Relaxed structures: Ibam Na3AgO2(110) on I-42d CuGaSe2(101)

1 cell of Na3AgO2(110) on 1 of CuGaSe2(101), with [001] along [010]; the film is strained by +2.7% and −4.1% in the plane and +0.5% along its normal. The learned potential PET-MAD placed the film on the substrate, for up to three pairs of terminations. DFT then relaxed up to 6 Å on each side of the interface, with the rest of the substrate held and the rest of the film rigid, and the same atoms of each slab alone.

The interface (10 Ag, 10 Cu, 10 Ga, 30 Na, 20 O and 20 Se atoms), relaxed in r2SCAN+rVV10:
100
Lattice="5.5943 0 0 2.7971 6.1885 0 0 0 64" pbc="T T F"
Se 3.815 1.667 7.505
Cu 5.514 0.382 8.195
Cu 5.272 2.949 8.791
Se 4.3 5.226 9.088
Ga 2.882 1.01 9.597
Se 1.42 2.841 10.342
Ga 2.802 4.752 10.938
Se 4.192 0.419 11.577
Cu 5.589 2.265 12.18
Se 4.217 4.126 12.804
Cu 5.594 5.989 13.427
Se 1.399 1.654 14.032
Ga 2.797 3.527 14.675
Se 6.971 5.39 15.299
Ga 5.594 1.065 15.922
Se 4.196 2.938 16.566
Cu 5.594 4.791 17.17
Se 1.42 0.466 17.794
Cu 2.797 2.329 18.418
Se 6.993 4.183 19.022
Ga 2.797 6.055 19.665
Se 4.174 1.73 20.289
Ga 5.594 3.593 20.913
Se 4.196 5.466 21.556
Cu 2.797 1.131 22.16
Se 1.42 2.994 22.784
Cu 2.797 4.858 23.408
Se 4.196 0.523 24.012
Ga 5.594 2.396 24.655
Se 4.174 4.259 25.279
Ga 5.594 6.122 25.903
Se 1.388 1.794 26.553
Cu 2.799 3.629 27.144
Se 7.05 5.529 27.737
Cu 5.627 1.199 28.451
Se 4.164 3.009 29.023
Ga 5.546 4.914 29.503
Se 1.476 0.608 30.288
Ga 2.843 2.477 31.029
Se 6.919 4.338 31.354
Na 5.196 0.61 32.345
O 3.652 2.345 32.666
Na 4.847 4.269 33.294
Na 2.203 3.887 33.849
O 3.325 5.799 34.244
Ag 3.388 1.49 34.65
Ag 6.182 1.608 34.811
O 6.153 3.61 35.407
Na 4.749 5.355 35.938
Na 7.509 5.417 35.994
O 3.324 0.935 36.708
Na 1.947 2.812 37.191
Na 4.728 2.814 37.161
O 3.334 4.71 37.646
Na 1.925 0.257 38.455
Na 4.733 0.258 38.454
O 6.126 2.062 38.95
Ag 3.329 4.057 39.621
Ag 6.125 4.06 39.623
O 6.125 6.058 40.292
Na 1.935 1.674 40.788
Na 4.722 1.674 40.788
O 3.33 3.4 41.608
Na 4.725 5.301 42.048
Na 7.527 5.302 42.047
O 0.53 1.012 42.487
Na 1.925 2.74 43.306
Na 4.733 2.74 43.305
O 6.126 4.544 43.801
Ag 0.531 0.351 44.472
Ag 3.328 0.354 44.474
O 3.328 2.352 45.143
Na 1.935 4.157 45.64
Na 4.722 4.157 45.639
O 3.33 5.883 46.46
Na 1.928 1.595 46.899
Na 4.729 1.596 46.898
O 6.124 3.495 47.338
Na 4.733 5.223 48.156
Na 7.519 5.222 48.157
O 3.329 0.838 48.653
Ag 3.328 2.837 49.325
Ag 6.126 2.834 49.323
O 3.328 4.835 49.994
Na 1.925 0.451 50.491
Na 4.732 0.451 50.491
O 6.121 2.179 51.305
Na 1.916 4.073 51.75
Na 4.716 4.071 51.757
O 6.137 5.988 52.16
Na 1.95 1.504 52.992
Na 4.739 1.491 53.004
O 3.292 3.264 53.574
Ag 6.054 5.311 54.133
Ag 3.268 5.3 54.176
O 0.621 1.123 54.838
Na 1.762 3.062 55.334
Na 4.701 2.742 55.389
O 5.85 4.524 56.016
Na 4.472 6.127 56.524

The strained slab of Ibam Na3AgO2(110) alone (10 Ag, 30 Na and 20 O atoms), relaxed in r2SCAN+rVV10:
60
Lattice="5.5943 0 0 2.7971 6.1885 0 0 0 38.4" pbc="T T F"
Na 5.008 0.777 7.157
O 3.597 2.367 7.623
Na 4.742 4.137 8.293
Na 2.096 3.828 8.358
O 3.239 5.767 8.812
Ag 3.392 1.578 9.517
Ag 6.187 1.591 9.5
O 6.152 3.63 10.089
Na 4.713 5.406 10.657
Na 7.501 5.4 10.662
O 3.311 0.913 11.498
Na 1.94 2.829 11.914
Na 4.731 2.829 11.9
O 3.328 4.718 12.359
Na 1.92 0.259 13.181
Na 4.729 0.26 13.18
O 6.121 2.064 13.676
Ag 3.324 4.059 14.347
Ag 6.12 4.062 14.349
O 6.12 6.06 15.018
Na 1.93 1.676 15.514
Na 4.717 1.676 15.514
O 3.325 3.402 16.334
Na 4.721 5.303 16.774
Na 7.522 5.304 16.772
O 0.525 1.014 17.212
Na 1.92 2.742 18.032
Na 4.729 2.743 18.031
O 6.121 4.546 18.527
Ag 0.526 0.353 19.198
Ag 3.323 0.356 19.2
O 3.323 2.354 19.869
Na 1.93 4.159 20.365
Na 4.717 4.159 20.365
O 3.325 5.885 21.185
Na 1.923 1.597 21.625
Na 4.724 1.598 21.623
O 6.12 3.497 22.064
Na 4.729 5.225 22.882
Na 7.514 5.224 22.883
O 3.324 0.84 23.378
Ag 6.121 2.836 24.049
Ag 3.323 2.839 24.051
O 3.323 4.837 24.72
Na 1.92 0.453 25.216
Na 4.728 0.453 25.216
O 6.116 2.182 26.031
Na 1.911 4.075 26.475
Na 4.711 4.073 26.483
O 6.133 5.99 26.886
Na 1.945 1.506 27.718
Na 4.734 1.493 27.729
O 3.287 3.266 28.3
Ag 3.263 5.303 28.902
Ag 6.049 5.313 28.859
O 0.616 1.125 29.564
Na 4.696 2.744 30.114
Na 1.757 3.064 30.06
O 5.845 4.526 30.741
Na 4.468 6.129 31.25

The interface (10 Ag, 10 Cu, 10 Ga, 30 Na, 20 O and 20 Se atoms), relaxed in r2SCAN+rVV10:
100
Lattice="5.5943 0 0 2.7971 6.1885 0 0 0 64" pbc="T T F"
Se 4.212 5.305 7.625
Se 6.908 2.914 8.636
Ga 2.404 0.838 8.813
Ga 2.785 4.657 9.409
Se 4.281 0.423 10.188
Cu 5.707 2.336 10.629
Se 4.198 4.105 11.326
Cu 5.562 5.978 11.942
Se 1.393 1.666 12.56
Ga 2.797 3.527 13.201
Se 6.971 5.39 13.825
Ga 5.594 1.065 14.449
Se 4.196 2.938 15.092
Cu 5.594 4.791 15.696
Se 1.42 0.466 16.32
Cu 2.797 2.329 16.944
Se 6.993 4.183 17.548
Ga 2.797 6.055 18.191
Se 4.174 1.73 18.815
Ga 5.594 3.593 19.439
Se 4.196 5.466 20.082
Cu 2.797 1.131 20.686
Se 1.42 2.994 21.31
Cu 2.797 4.858 21.934
Se 4.196 0.523 22.538
Ga 5.594 2.396 23.182
Se 4.174 4.259 23.805
Ga 5.594 6.122 24.429
Se 1.399 1.806 25.072
Cu 2.797 3.66 25.677
Se 7.014 5.523 26.3
Cu 5.613 1.187 26.944
Se 4.191 3.037 27.496
Ga 5.565 4.92 28.135
Se 1.365 0.564 28.831
Ga 2.86 2.384 29.414
Se 7 4.356 30.018
Cu 3.06 6.011 30.823
Se 4.321 1.855 31.221
Cu 5.094 4.244 31.487
Na 2.381 3.504 32.435
O 3.916 5.325 32.551
Na 2.668 0.661 33.307
Na 5.542 0.869 33.523
O 1.371 2.499 34.149
Ag 4.079 4.516 34.577
Ag 6.855 4.514 34.703
O 4.096 0.337 35.266
Na 2.752 2.1 35.842
Na 5.501 2.14 35.86
O 4.119 3.875 36.604
Na 2.712 5.753 37.061
Na 5.493 5.76 37.072
O 1.311 1.464 37.534
Na 2.704 3.201 38.341
Na 5.513 3.2 38.342
O 6.906 5.005 38.837
Ag 1.312 0.812 39.508
Ag 4.11 0.814 39.51
O 4.11 2.812 40.179
Na 2.716 4.617 40.675
Na 5.503 4.617 40.675
O 1.311 0.154 41.496
Na 2.708 2.056 41.934
Na 5.51 2.055 41.935
O 6.908 3.955 42.374
Na 2.704 5.684 43.192
Na 5.513 5.683 43.193
O 4.109 1.299 43.689
Ag 4.11 3.297 44.361
Ag 6.906 3.294 44.359
O 4.11 5.295 45.03
Na 2.705 0.911 45.527
Na 5.513 0.911 45.527
O 1.311 2.637 46.347
Na 2.708 4.539 46.785
Na 5.51 4.538 46.786
O 4.111 0.249 47.225
Na 2.716 1.977 48.044
Na 5.502 1.978 48.043
O 4.109 3.781 48.54
Ag 4.11 5.78 49.213
Ag 6.907 5.777 49.211
O 1.313 1.589 49.881
Na 2.705 3.394 50.378
Na 5.513 3.394 50.378
O 6.911 5.123 51.192
Na 2.725 0.827 51.637
Na 5.519 0.825 51.644
O 4.098 2.743 52.047
Na 2.699 4.434 52.891
Na 5.488 4.447 52.879
O 1.349 0.019 53.461
Ag 4.181 2.066 54.02
Ag 1.373 2.055 54.064
O 6.817 4.066 54.725
Na 5.676 6.005 55.221
Na 2.737 5.685 55.276
O 4.385 1.279 55.903
Na 5.763 2.881 56.411
